Relaxed structures from a DFT study of gaseous SiMe(SiH3); name: methyl(silyl)silicon

They can include metastable forms and fragments. An ion may have rearranged or come apart. Learned potentials proposed many of the starting structures.

The neutral form of SiMe(SiH3) (1 C, 6 H and 2 Si atoms, singlet), relaxed in ωB97X-D3(BJ):
9
pbc="F F F"
Si -0.444 -0.899 -1.162
C -0.16 0.978 -1.233
H -0.58 1.439 -2.129
H 0.934 1.091 -1.285
H -0.48 1.535 -0.348
Si 0.121 -1.043 1.14
H -1.07 -0.524 1.875
H 1.275 -0.166 1.489
H 0.404 -2.41 1.652

The cation of SiMe(SiH3) (1 C, 6 H and 2 Si atoms, charge +1, doublet), relaxed in ωB97X-D3(BJ):
9
pbc="F F F"
Si -0.288 -0.639 -0.846
C -0.193 1.104 -1.404
H -0.499 1.257 -2.44
H 0.849 1.434 -1.28
H -0.81 1.722 -0.738
Si 0.19 -1.184 1.428
H -0.947 -0.524 2.106
H 1.492 -0.52 1.644
H 0.206 -2.651 1.528

The anion of SiMe(SiH3) (1 C, 6 H and 2 Si atoms, charge -1, doublet), relaxed in ωB97X-D3(BJ):
9
pbc="F F F"
Si 0.953 0.926 0.828
C 1.2 0.369 -1.042
H 0.369 0.696 -1.681
H 2.121 0.801 -1.45
H 1.275 -0.722 -1.14
Si -1.052 -0.264 1.071
H -1.702 -0.157 2.427
H -2.18 0.113 0.133
H -0.983 -1.761 0.854
